Relaxed point defects in ZnAl4Nb10 (I4/m)

Each is one defect in a periodic cell, named by the atoms that it adds and removes. Nearby atoms may have rearranged, and its site needn't be the most stable one. Unless it was free, the lattice is the bulk crystal's, which may come from another functional.

One Nb vacancy (Al16Nb39Zn4, net moment 13.5 μB), relaxed in r2SCAN:
59
Lattice="-7.7441 7.7441 0 0 -7.7441 -8.6651 -15.4883 -15.4883 -17.3302" pbc="T T T"
Nb -16.241 -21 -24.555
Nb -13.921 -20.131 -23.095
Nb -17.04 -18.604 -23.108
Al -14.719 -17.821 -21.687
Al -17.822 -16.257 -21.687
Nb -12.394 -17.049 -20.262
Nb -15.488 -15.488 -20.312
Nb -18.582 -13.927 -20.262
Nb -10.027 -16.27 -18.788
Nb -13.181 -14.712 -18.772
Nb -16.264 -13.181 -18.772
Nb -19.36 -11.616 -18.729
Zn -15.488 -15.488 -17.4
Al -10.886 -13.978 -17.347
Al -13.971 -12.389 -17.344
Al -16.998 -10.886 -17.347
Al -20.134 -9.261 -17.344
Nb -11.616 -11.616 -15.974
Nb -8.527 -13.172 -15.94
Nb -14.705 -10.06 -15.94
Nb -17.805 -8.527 -15.94
Nb -21 -6.991 -15.89
Nb -6.192 -12.373 -14.443
Nb -9.311 -10.846 -14.43
Nb -12.373 -9.296 -14.443
Nb -15.488 -7.744 -14.425
Nb -18.604 -6.192 -14.443
Zn -11.616 -11.616 -13.009
Al -6.986 -10.068 -13.032
Al -10.068 -8.503 -13.032
Al -13.155 -6.975 -13.022
Al -16.257 -5.411 -13.022
Nb -7.744 -7.744 -11.661
Nb -4.651 -9.297 -11.596
Nb -10.837 -6.19 -11.596
Nb -13.927 -4.65 -11.597
Nb -17.042 -3.093 -11.596
Nb -2.307 -8.52 -10.107
Nb -5.461 -6.962 -10.123
Nb -8.526 -5.461 -10.123
Nb -11.616 -3.872 -10.064
Nb -14.707 -2.283 -10.123
Zn -7.744 -7.744 -8.7
Al -3.099 -6.227 -8.679
Al -6.234 -4.602 -8.682
Al -9.261 -3.099 -8.679
Al -12.346 -1.51 -8.682
Nb -3.872 -3.872 -7.309
Nb -13.172 0.783 -7.275
Nb -6.991 -2.232 -7.225
Nb -9.976 -0.753 -7.225
Nb -4.642 -1.567 -5.765
Nb -10.846 1.567 -5.765
Al -5.42 0.759 -4.367
Al -8.503 2.324 -4.367
Zn -3.872 -3.872 -4.344
Nb -6.191 3.094 -2.931
Nb -9.305 4.651 -2.932
Nb -6.968 5.437 -1.441

One Zn vacancy (Al16Nb40Zn3, net moment 10.5 μB), relaxed in r2SCAN:
59
Lattice="-7.7441 7.7441 0 0 -7.7441 -8.6651 -15.4883 -15.4883 -17.3302" pbc="T T T"
Nb -16.234 -20.998 -24.549
Nb -13.919 -20.156 -23.091
Nb -17.041 -18.595 -23.104
Al -14.717 -17.872 -21.687
Al -17.872 -16.26 -21.687
Nb -15.488 -15.488 -20.391
Nb -12.412 -17.057 -20.234
Nb -18.565 -13.919 -20.234
Nb -13.254 -14.743 -18.777
Nb -16.234 -13.254 -18.777
Nb -10.058 -16.291 -18.743
Nb -19.36 -11.616 -18.712
Al -10.924 -13.996 -17.33
Al -13.959 -12.403 -17.33
Al -16.98 -10.924 -17.33
Al -20.147 -9.273 -17.33
Nb -8.547 -13.174 -15.918
Nb -11.616 -11.616 -15.948
Nb -14.685 -10.058 -15.918
Nb -17.802 -8.547 -15.918
Nb -20.998 -6.999 -15.884
Nb -6.191 -12.382 -14.439
Nb -9.313 -10.821 -14.426
Nb -12.382 -9.297 -14.439
Nb -18.595 -6.191 -14.439
Nb -15.488 -7.744 -14.346
Zn -11.616 -11.616 -12.998
Al -6.973 -10.128 -12.973
Al -10.128 -8.515 -12.973
Al -13.105 -6.973 -13.022
Al -16.26 -5.36 -13.022
Nb -4.638 -9.297 -11.557
Nb -7.744 -7.744 -11.649
Nb -10.851 -6.191 -11.557
Nb -13.919 -4.667 -11.569
Nb -17.041 -3.106 -11.557
Nb -2.234 -8.49 -10.112
Nb -5.43 -6.941 -10.078
Nb -8.547 -5.43 -10.078
Nb -14.685 -2.314 -10.078
Nb -11.616 -3.872 -10.047
Zn -7.744 -7.744 -8.665
Al -3.085 -6.215 -8.665
Al -6.252 -4.564 -8.665
Al -9.273 -3.085 -8.665
Al -12.308 -1.492 -8.665
Nb -3.872 -3.872 -7.283
Nb -13.174 0.803 -7.252
Nb -6.999 -2.234 -7.219
Nb -9.978 -0.745 -7.219
Nb -4.667 -1.569 -5.761
Nb -10.821 1.569 -5.761
Nb -7.744 0 -5.604
Zn -3.872 -3.872 -4.333
Al -5.36 0.771 -4.308
Al -8.515 2.384 -4.308
Nb -6.191 3.106 -2.892
Nb -9.313 4.667 -2.904
Nb -6.999 5.51 -1.447

One Al vacancy (Al15Nb40Zn4, net moment 9.7 μB), relaxed in r2SCAN:
59
Lattice="-7.7441 7.7441 0 0 -7.7441 -8.6651 -15.4883 -15.4883 -17.3302" pbc="T T T"
Nb -16.172 -20.882 -24.553
Nb -17.025 -18.583 -23.091
Nb -13.926 -20.139 -22.955
Al -17.828 -16.256 -21.66
Al -14.734 -17.79 -21.635
Zn -19.323 -11.61 -21.636
Nb -15.489 -15.466 -20.267
Nb -12.401 -17.041 -20.225
Nb -18.567 -13.918 -20.223
Nb -10.053 -16.27 -18.754
Nb -13.208 -14.636 -18.777
Nb -16.172 -13.138 -18.772
Nb -19.357 -11.59 -18.708
Zn -15.485 -15.464 -17.33
Al -10.87 -13.975 -17.33
Al -17.007 -10.85 -17.33
Al -20.156 -9.199 -17.33
Zn -15.454 -7.817 -17.33
Nb -8.527 -13.2 -15.924
Nb -11.699 -11.66 -15.937
Nb -14.675 -10.147 -15.896
Nb -17.798 -8.525 -15.906
Nb -20.952 -6.891 -15.884
Nb -6.185 -12.4 -14.385
Nb -9.322 -10.852 -14.439
Nb -12.389 -9.333 -14.436
Nb -15.477 -7.76 -14.404
Nb -18.604 -6.195 -14.43
Al -6.99 -10.046 -13.025
Al -10.084 -8.511 -13
Al -13.134 -7.026 -13.026
Al -16.292 -5.417 -13.025
Nb -13.926 -4.65 -11.705
Nb -4.644 -9.333 -11.559
Nb -7.733 -7.76 -11.591
Nb -10.86 -6.195 -11.566
Nb -17.025 -3.095 -11.57
Nb -2.311 -8.518 -10.079
Nb -5.403 -6.972 -10.075
Nb -8.527 -5.456 -10.071
Nb -11.699 -3.916 -10.059
Nb -14.675 -2.402 -10.099
Al -3.025 -6.166 -8.665
Al -6.211 -4.641 -8.665
Al -9.355 -3.14 -8.665
Al -12.374 -1.555 -8.665
Nb -3.869 -3.846 -7.287
Nb -6.992 -2.311 -7.26
Nb -10.055 -0.773 -7.252
Nb -13.147 0.772 -7.255
Nb -4.656 -1.552 -5.771
Nb -10.823 1.57 -5.772
Nb -7.745 0.022 -5.728
Zn -3.835 -3.866 -4.359
Al -5.39 0.718 -4.304
Al -8.548 2.327 -4.306
Nb -6.185 3.088 -2.945
Nb -9.322 4.636 -2.892
Nb -6.992 5.433 -1.405
